Relaxed crystal structures

NbN (P63/mmc), relaxed in PBE:
{"group": "P6_3/mmc", "cell": {"a": 2.984, "c": 5.567}, "sites": [["Nb", "2c", "1/3", "2/3", 0.25], ["N", "2a", 0, 0, 0]]}

CaNbN2 (R-3m), relaxed in PBE:
{"group": "R-3m", "cell": {"a": 3.181, "c": 16.714}, "sites": [["Ca", "3a", 0, 0, 0], ["Nb", "3b", 0, 0, 0.5], ["N", "6c", 0, 0, 0.2383]]}

ScNbN2 (R-3m), relaxed in PBE:
{"group": "R-3m", "cell": {"a": 3.124, "c": 15.591}, "sites": [["Sc", "3a", 0, 0, 0], ["Nb", "3b", 0, 0, 0.5], ["N", "6c", 0, 0, 0.2495]]}

Nb2CN (R-3m), relaxed in PBE:
{"group": "R-3m", "cell": {"a": 3.156, "c": 15.487}, "sites": [["N", "3a", 0, 0, 0], ["C", "3b", 0, 0, 0.5], ["Nb", "6c", 0, 0, 0.2437]]}

CaNb2CN2 (P-3m1), relaxed in PBE:
{"group": "P-3m1", "cell": {"a": 3.193, "c": 8.096}, "sites": [["Ca", "1a", 0, 0, 0], ["N", "2d", "1/3", "2/3", 0.1947], ["Nb", "2d", "2/3", "1/3", 0.3473], ["C", "1b", 0, 0, 0.5]]}

SrNb2CN2 (P-3m1), relaxed in PBE:
{"group": "P-3m1", "cell": {"a": 3.232, "c": 8.399}, "sites": [["Sr", "1a", 0, 0, 0], ["N", "2d", "1/3", "2/3", 0.2093], ["Nb", "2d", "2/3", "1/3", 0.3535], ["C", "1b", 0, 0, 0.5]]}

ZrNbN2 (R-3m), relaxed in PBE:
{"group": "R-3m", "cell": {"a": 3.191, "c": 15.541}, "sites": [["Zr", "3a", 0, 0, 0], ["Nb", "3b", 0, 0, 0.5], ["N", "6c", 0, 0, 0.2488]]}

YNbN2 (R-3m), relaxed in PBE:
{"group": "R-3m", "cell": {"a": 3.253, "c": 16.158}, "sites": [["Y", "3a", 0, 0, 0], ["Nb", "3b", 0, 0, 0.5], ["N", "6c", 0, 0, 0.242]]}

YNbN2 (Cm), relaxed in PBE:
{"group": "Cm", "cell": {"a": 5.646, "b": 9.75, "c": 5.738, "beta": 109.07}, "sites": [["Y", "2a", 0, 0, 0], ["Y", "4b", 0.0097, 0.3332, 0.026], ["Nb", "2a", 0.4762, 0, 0.52], ["Nb", "4b", 0.0234, 0.1546, 0.5208], ["N", "2a", 0.2604, 0, 0.7659], ["N", "4b", 0.2457, 0.3322, 0.741], ["N", "2a", 0.7703, 0, 0.2915], ["N", "4b", 0.7621, 0.3367, 0.2894]]}

CaZrNb2N4 (R-3m), relaxed in PBE:
{"group": "R-3m", "cell": {"a": 3.192, "c": 32.154}, "sites": [["Ca", "3a", 0, 0, 0], ["Zr", "3b", 0, 0, 0.5], ["Nb", "6c", 0, 0, 0.2472], ["N", "6c", 0, 0, 0.1254], ["N", "6c", 0, 0, 0.3826]]}

YNbN2 (P63/mmc), relaxed in PBE:
{"group": "P6_3/mmc", "cell": {"a": 3.196, "c": 11.079}, "sites": [["Y", "2a", 0, 0, 0], ["Nb", "2d", "1/3", "2/3", 0.75], ["N", "4f", "1/3", "2/3", 0.1327]]}

YNb2CN2 (P-3m1), relaxed in PBE:
{"group": "P-3m1", "cell": {"a": 3.25, "c": 7.908}, "sites": [["Y", "1a", 0, 0, 0], ["N", "2d", "1/3", "2/3", 0.1817], ["Nb", "2d", "2/3", "1/3", 0.3514], ["C", "1b", 0, 0, 0.5]]}

Nb4N3 (I4/mmm), relaxed in PBE:
{"group": "I4/mmm", "cell": {"a": 4.402, "c": 8.658}, "sites": [["Nb", "4c", 0, 0.5, 0], ["Nb", "4e", 0, 0, 0.2543], ["N", "2a", 0, 0, 0], ["N", "4d", 0, 0.5, 0.25]]}

Lu2Nb2CN3 (R-3m), relaxed in PBE:
{"group": "R-3m", "cell": {"a": 3.255, "c": 31.699}, "sites": [["C", "3a", 0, 0, 0], ["N", "3b", 0, 0, 0.5], ["Lu", "6c", 0, 0, 0.1228], ["N", "6c", 0, 0, 0.2538], ["Nb", "6c", 0, 0, 0.3703]]}

LuNbN2 (P63/mmc), relaxed in PBE:
{"group": "P6_3/mmc", "cell": {"a": 3.158, "c": 10.911}, "sites": [["Lu", "2a", 0, 0, 0], ["Nb", "2d", "1/3", "2/3", 0.75], ["N", "4f", "1/3", "2/3", 0.1291]]}
